Relaxed structures from a DFT study of an O vacancy near the interface of amorphous Al2O3 on amorphous In3GaZn2O8

They can include metastable forms and reference structures, such as a clean host or a free molecule. Learned potentials proposed many of the starting structures, and made any amorphous part.

A periodic cell (Al104Ga20In60O315Zn40), relaxed in HSE06:
539
Lattice="11 11 0 -11 11 0 0 0 26.1985" pbc="T T T"
O -3.46 9.47 0.245
O 7.539 9.461 0.242
O 0.331 10.065 0.203
O 0.328 21.053 0.202
In -2.758 3.52 0.399
In -2.752 14.523 0.393
O -5.467 7.188 0.613
O 5.53 7.179 0.605
In 2.586 3.747 0.661
In 2.585 14.752 0.655
Zn -4.073 11.231 0.797
Zn 6.926 11.219 0.798
Zn -7.396 11.335 0.771
Zn 3.593 11.338 0.764
O -1.751 5.162 1.028
Ga -5.255 5.306 1.044
O -1.757 16.168 1.023
Ga -5.258 16.299 1.043
In 3.464 7.465 1.091
O 1.312 7.712 1.131
In -1.617 9.091 1.081
O -5.002 14.195 1.138
O 5.994 14.19 1.132
In 3.465 18.464 1.095
O 1.311 18.705 1.133
In -1.618 20.081 1.077
O 3.872 5.219 1.417
In 0.105 6.008 1.417
O 3.874 16.221 1.414
In 0.104 17.002 1.414
Zn 0.059 2.406 1.614
Zn 0.06 13.407 1.609
O -1.813 2.253 1.709
O -7.728 9.668 1.747
O 3.27 9.672 1.743
O -1.813 13.258 1.708
Zn -9.666 9.705 1.949
Zn 1.333 9.711 1.95
O -7.693 13.028 1.921
O 3.301 13.03 1.916
O 1.057 3.962 2.274
O 1.052 14.971 2.266
O -1.53 7.485 2.4
O -5.134 11.129 2.429
O 5.863 11.123 2.428
O -1.532 18.482 2.402
O -2.133 10.493 2.586
O 8.865 10.488 2.579
O -10.129 11.785 2.572
O 0.869 11.792 2.576
Zn -2.524 5.72 2.727
Zn -2.527 16.719 2.727
O -4.465 5.668 2.751
In -5.632 13.127 2.774
In 5.366 13.122 2.768
O -4.467 16.668 2.75
O -7.087 7.26 3.149
O 3.913 7.263 3.144
Zn 4.134 5.169 3.421
Zn 4.135 16.167 3.421
Zn -2.119 2.699 3.544
Ga -0.665 11.08 3.511
Ga 10.334 11.077 3.501
Ga -8.645 12.527 3.48
Ga 2.355 12.532 3.48
Zn -2.117 13.699 3.543
O 0.579 6.491 3.604
In -6.74 9.43 3.584
O 0.259 9.434 3.637
In 4.263 9.435 3.578
O 0.576 17.491 3.608
O 0.258 20.431 3.638
O -1.552 4.484 4.024
O -3.832 12.954 3.957
O 7.167 12.95 3.953
O -1.553 15.485 4.024
Ga -0.788 7.725 4.11
Ga -0.791 18.724 4.112
O -4.862 8.927 4.197
O 6.138 8.926 4.195
In -3.737 10.695 4.159
In 7.262 10.694 4.158
O -6.258 14.501 4.182
O 4.744 14.498 4.173
In 0.658 4.425 4.31
Zn 2.322 7.09 4.297
O -7.474 11.331 4.295
O 3.525 11.334 4.29
In 0.656 15.425 4.309
Zn 2.32 18.088 4.298
O -0.96 1.463 4.617
In -4.561 6.9 4.585
In 6.438 6.899 4.584
O -0.961 12.468 4.625
O 2.677 5.256 4.835
O 2.675 16.254 4.834
O 1.777 2.567 4.889
O 1.774 13.571 4.89
O -2.452 7.134 4.995
O -2.454 18.132 4.998
O -8.062 8.685 5.236
O 2.944 8.688 5.232
Zn 1.189 9.481 5.393
Zn 1.183 20.479 5.396
O -2.18 10.167 5.605
O 8.815 10.163 5.603
In -4.686 13.878 5.623
In 6.309 13.878 5.616
O -4.136 4.991 5.68
O -4.135 15.99 5.682
O -0.157 8.09 5.889
O -0.163 19.09 5.894
Zn -6.665 11.498 6.049
O -4.645 11.49 6.002
Zn 4.329 11.501 6.046
O 6.347 11.489 5.997
In -2.033 4.967 6.058
In -2.033 15.969 6.059
In 3.118 3.873 6.225
In 3.107 14.883 6.237
O 0.117 4.853 6.282
O -5.833 6.929 6.262
O 5.173 6.933 6.265
O 0.116 15.852 6.283
Zn 1.163 1.585 6.531
In -1.848 12.04 6.498
In 9.156 12.039 6.489
Zn 1.159 12.592 6.535
O -6.48 13.383 6.614
O 4.511 13.389 6.609
O -2.89 2.938 6.751
In -2.113 8.397 6.835
O -2.888 13.941 6.763
In -2.12 19.396 6.836
O -9.845 10.649 6.883
O 1.16 10.655 6.876
Zn 0.376 6.569 7.065
In -7.111 8.239 7.121
In 3.893 8.244 7.12
Zn 0.373 17.568 7.068
Zn -5.14 5.463 7.31
Zn -5.137 16.465 7.312
O -0.405 2.043 7.489
O -0.407 13.038 7.502
O -1.652 6.403 7.638
O -6.674 10.268 7.599
O 4.322 10.274 7.599
O -1.653 17.403 7.643
O 2.127 2.815 7.759
O 2.119 13.823 7.77
O 1.787 7.756 7.864
O 1.78 18.75 7.874
O -3.819 8.732 7.964
O 7.184 8.732 7.978
In -4.552 10.749 8.007
In 6.447 10.747 8.002
O 4.17 4.703 8.075
O 4.165 15.707 8.077
Ga 0.931 9.462 8.226
Ga 0.93 20.459 8.235
O 8.366 11.55 8.405
O -2.636 11.554 8.42
In -6.994 13.52 8.704
In 4.005 13.518 8.701
O -0.817 9.124 8.782
In 7.779 13.768 8.85
O -0.819 20.13 8.802
O -4.183 4.815 8.919
O -5.04 12.708 8.939
O 5.957 12.708 8.931
In -3.222 13.773 8.863
O -4.181 15.817 8.923
In 0.366 2.996 9.114
In 0.355 13.996 9.127
Zn -2.368 5.583 9.249
O -6.622 7.997 9.212
O 4.384 8.007 9.215
Zn -2.368 16.588 9.255
O -1.569 3.829 9.717
O -1.574 14.835 9.744
Zn 2.248 7.509 9.817
O -9.168 9.626 9.843
O 1.83 9.63 9.837
In -7.032 10.067 9.848
In 3.966 10.077 9.847
Zn 2.242 18.498 9.829
In -4.45 8.123 9.853
In 6.553 8.134 9.875
In 4.788 5.217 10.037
O -7.698 12.024 9.963
O 3.288 12.031 9.965
In 4.786 16.217 10.04
O -4.922 10.148 10.177
O 6.074 10.162 10.175
In -1.744 11.1 10.219
In 9.272 11.088 10.197
O -0.101 1.286 10.327
Ga -0.874 8.058 10.338
O -0.112 12.29 10.346
O 1.787 3.78 10.396
O -2.516 7.189 10.406
O 1.755 14.778 10.426
O -2.515 18.187 10.421
Ga -0.872 19.056 10.356
O 0.498 6.917 10.636
Zn -9.442 11.439 10.662
Zn 1.546 11.434 10.666
O -6.416 14.265 10.714
O 4.575 14.264 10.706
O 0.497 17.913 10.663
Zn 5.943 12.647 10.925
Zn -5.065 12.653 10.934
O -3.041 12.693 10.916
O 7.966 12.676 10.891
O 3.183 6.325 11.045
O -5.019 6.507 11.134
O 5.987 6.497 11.142
O 3.176 17.315 11.059
O -1.183 9.515 11.523
O -1.176 20.517 11.533
Ga -8.043 13.85 11.585
Ga 2.951 13.838 11.58
In -1.805 2.976 11.888
In 1.381 5.347 11.852
In -1.807 13.982 11.928
In 1.37 16.338 11.889
O -7.29 9.521 12.013
O 3.715 9.525 12.013
Zn -3.167 6.421 12.16
Zn -3.162 17.418 12.174
In -6.54 7.469 12.297
In 4.467 7.474 12.291
O -8.896 12.369 12.302
O 2.099 12.359 12.306
O -0.168 3.986 12.437
O -0.202 15.019 12.514
O -3.057 4.556 12.626
O -4.799 8.532 12.745
O 6.212 8.545 12.717
O -5.656 12.205 12.694
O 5.345 12.222 12.69
O -3.042 15.571 12.707
Zn -5.497 10.318 12.784
Zn 5.507 10.333 12.786
O 2.886 4.173 12.856
O 2.883 15.154 12.86
O -0.973 1.413 13.311
Ga -1.097 8.972 13.308
O -0.972 12.418 13.329
Ga -1.089 19.976 13.317
O -2.327 7.595 13.513
O -2.318 18.596 13.521
Ga 0.847 1.461 13.6
Ga 0.853 12.458 13.615
O 0.606 8.393 13.745
In -8.544 9.441 13.666
In 2.454 9.435 13.656
O 0.607 19.394 13.773
O 0.84 5.692 13.991
O 3.398 7.51 14.007
O 0.862 16.687 14.044
O 3.396 18.528 14.018
Al -0.058 4.223 14.161
Ga -5.102 12.982 14.232
Ga 5.905 13.032 14.211
Al -0.039 15.221 14.244
Al -3.49 4.215 14.3
O -5.37 14.829 14.271
O 5.675 14.876 14.253
Al -3.587 15.195 14.33
Zn 3.827 4.488 14.408
Zn 3.844 15.459 14.398
O -3.3 13.415 14.488
O 7.71 13.416 14.458
In -3.888 8.529 14.609
In 7.117 8.533 14.591
O -9.637 10.973 14.56
O 1.355 10.957 14.558
O 0.94 2.899 14.745
O -4.66 10.484 14.69
O 6.353 10.478 14.678
O -1.59 9.939 14.829
O 9.413 9.945 14.836
O 0.969 13.883 14.767
Al 0.724 7.095 14.952
Al 0.727 18.101 14.987
O -1.562 4.489 15.056
In -1.839 12.088 15.234
In 9.146 12.09 15.215
O -1.473 15.441 15.284
O -3.729 5.695 15.373
O -3.727 16.658 15.42
O -7.941 9.388 15.731
O 3.052 9.367 15.72
O 4.062 5.775 15.945
O -0.812 7.26 15.869
Al -7.369 7.638 15.864
Al 3.624 7.621 15.853
O 5.622 7.694 15.941
O 5.259 12.58 15.938
O 4.047 16.776 15.916
O -0.814 18.262 15.899
Al -2.04 5.969 15.963
O -5.386 7.685 15.957
O -5.744 12.574 15.971
Al -2.057 16.987 16.044
O 1.909 6.865 16.204
O 1.918 17.89 16.235
O 3.009 3.537 16.294
Al -1.247 8.969 16.31
Al -9.177 10.541 16.268
Al 1.823 10.524 16.261
Al -4.846 11.063 16.322
Al 6.151 11.074 16.301
O 3.031 14.534 16.295
Al -1.243 19.978 16.319
Al -5.239 5.861 16.408
Al 1.215 2.654 16.507
Al 5.771 5.9 16.505
Al 1.257 13.639 16.536
O -2.935 8.481 16.627
O 8.067 8.474 16.622
O -0.619 2.077 16.685
Al 2.374 5.197 16.718
O -0.579 13.051 16.702
Al 2.389 16.202 16.707
O -3.157 11.388 16.795
O 7.832 11.412 16.796
O 0.283 9.726 16.929
O 2.093 12.135 16.872
O -8.955 12.158 16.889
O 0.285 20.738 16.934
O 0.644 4.324 17.048
Al -6.468 13.878 16.976
Al 4.552 13.872 16.968
O 0.679 15.333 17.035
O 5.736 15.191 17.235
Al -1.201 14.634 17.279
O -5.283 15.207 17.3
Al -1.228 3.594 17.395
O -5.508 9.85 17.409
O 5.485 9.861 17.394
O -2.114 5.176 17.547
Al -4.474 8.279 17.501
Al 6.521 8.297 17.486
O -2.132 16.206 17.64
O -2.939 13.88 17.763
O 8.037 13.902 17.834
O -7.159 7.764 17.87
O 3.827 7.759 17.862
O -4.387 6.42 17.974
Al -3.738 4.473 18.122
Al -3.726 15.396 18.139
O -8.418 10.28 18.22
O 2.581 10.261 18.22
Al -6.929 9.417 18.345
Al 4.075 9.409 18.339
Al -3.078 12.241 18.333
Al 7.911 12.246 18.349
O 2.528 5.319 18.467
O -6.813 13.049 18.468
O 4.21 13.04 18.462
O 2.548 16.319 18.459
Al 0.823 9.636 18.667
Al 2.547 12.137 18.708
Al -8.471 12.152 18.722
Al 0.825 20.645 18.673
O 1.418 2.594 18.82
O 1.438 13.588 18.768
Al 2.687 6.98 18.959
Al 2.686 17.982 18.951
Al 1.082 4.391 19.089
O -0.79 14.524 19.125
Al 1.088 15.391 19.06
O -0.808 3.516 19.189
O 1.306 8.018 19.163
O 6.795 8.552 19.235
O -4.537 11.648 19.154
O 6.464 11.629 19.167
O 1.314 19.031 19.166
O -4.202 8.562 19.253
O -0.862 9.119 19.27
O -0.863 20.122 19.265
O -1.679 11.913 19.359
O 9.321 11.911 19.368
O 0.041 16.79 19.436
Al -0.123 1.876 19.548
O 0.02 5.78 19.452
O 0.775 11.23 19.54
Al -0.121 12.882 19.492
O -10.226 11.229 19.566
Al -3.813 17.812 19.641
Al -3.809 6.833 19.701
O -3.52 4.774 19.877
Al -0.358 7.466 19.91
O -3.535 15.754 19.869
Al -1.573 16.069 19.89
Al -0.36 18.468 19.901
Al -1.585 5.069 19.954
O -2.097 6.838 20.035
Al -5.939 12.578 19.973
Al 5.067 12.573 19.975
O -2.1 17.832 20.012
O -6.493 9.398 20.136
O 4.511 9.391 20.131
Al -4.645 10.028 20.282
Al 6.355 10.024 20.286
Al -1.536 10.386 20.254
Al 9.467 10.381 20.26
O -7.67 11.915 20.41
O 3.335 11.908 20.401
O 3.411 17.813 20.549
O 3.406 6.811 20.556
O 1.809 4.345 20.914
O -5.091 6.425 20.882
O 5.91 6.422 20.851
O 1.819 15.336 20.89
O -5.114 13.871 20.974
O 5.895 13.869 20.976
O -3.049 10.245 21.052
O 7.953 10.233 21.054
O 0.431 12.932 21.241
O 0.425 1.925 21.285
Al -6.199 7.804 21.293
Al 4.807 7.798 21.285
Al -4.892 15.673 21.321
Al 6.113 15.671 21.33
Al 0.934 11.221 21.442
O -5.449 11.405 21.375
O 5.551 11.401 21.382
O 2.053 9.852 21.541
Al -7.229 10.517 21.477
Al 3.77 10.508 21.475
Al -10.065 11.212 21.469
O -1.185 4.661 21.632
O 0.126 7.458 21.623
O -8.941 9.848 21.552
O -1.19 15.664 21.588
Al 2.917 16.522 21.634
O 0.118 18.463 21.615
Al 2.915 5.529 21.652
O -0.608 10.438 21.727
O 10.389 10.431 21.738
O -4.863 8.833 21.956
O 6.139 8.827 21.952
Al 1.345 3.126 22.096
Al 1.344 14.123 22.074
O 4.331 4.604 22.219
O 4.334 15.604 22.215
Al -4.511 12.714 22.303
Al 6.49 12.711 22.307
Al 1.671 8.184 22.386
Al 1.67 19.174 22.383
Al 0.081 5.783 22.521
Al 0.071 16.778 22.487
O -7.406 8.286 22.584
O 3.598 8.299 22.575
Al -3.474 9.613 22.64
Al 7.526 9.604 22.642
O -2.853 13.324 22.686
O 8.146 13.32 22.698
O -3.846 4.877 22.84
O 1.855 6.334 22.808
O -3.848 15.879 22.827
O 1.845 17.322 22.785
Al -2.199 4.133 22.987
O -8.27 13.438 23.02
O 2.73 13.444 23.009
Al -2.193 15.144 22.961
O 0.607 4.072 23.34
O -7.043 10.941 23.284
O 3.953 10.941 23.282
O 0.592 15.064 23.315
Al -0.582 10.021 23.418
O -10.006 11.43 23.435
O 0.988 11.444 23.418
Al -0.586 21.006 23.428
O -2.057 8.927 23.454
O -4.003 11.109 23.549
Al -6.883 14.417 23.519
Al 4.117 14.418 23.515
O -2.061 19.917 23.46
O 6.999 11.103 23.552
O -5.442 13.402 23.687
O 5.557 13.4 23.689
O -1.239 16.902 23.724
O -1.23 5.913 23.751
O 0.71 8.831 23.855
Al -8.375 11.874 23.88
Al 2.619 11.879 23.867
O 0.707 19.816 23.855
O -6.034 6.452 24.098
O 4.968 6.457 24.081
Al -4.486 5.782 24.242
Al -6.898 7.919 24.212
Al 4.1 7.921 24.205
Al -4.489 16.774 24.233
Al -5.613 10.82 24.332
Al 5.383 10.816 24.329
Al -2.463 12.546 24.252
Al 8.531 12.529 24.258
Al -1.798 7.408 24.401
Al -1.798 18.392 24.397
O -1.675 3.373 24.606
O -1.194 11.338 24.553
O 9.806 11.328 24.559
O -1.678 14.378 24.593
O -3.49 7.143 24.829
O -5.658 9.117 24.808
O 5.345 9.113 24.802
O -3.489 18.128 24.83
Al 0.061 3.827 24.973
Al 0.061 14.827 24.955
O 2.778 8.056 25.343
Al 0.508 11.595 25.346
O -7.01 14.391 25.303
O 3.99 14.389 25.3
O 2.777 19.05 25.347
Al 0.511 0.588 25.352
O 2.326 11.611 25.54
O -4.416 4.647 25.597
Al 0.976 8.415 25.616
O -8.67 11.605 25.552
O -3.556 12.8 25.639
O 7.44 12.793 25.643
Al -5.331 13.586 25.588
Al 5.663 13.574 25.59
O -4.428 15.634 25.585
Al 0.976 19.403 25.616
O -0.783 7.789 25.783
Al -4.498 8.228 25.814
Al 6.502 8.219 25.808
O -5.828 11.766 25.824
O 5.168 11.758 25.823
O 0.426 13.31 25.847
O -0.783 18.772 25.779
O 0.429 2.305 25.853
O 1.01 4.917 25.983
O 1.009 15.918 25.969
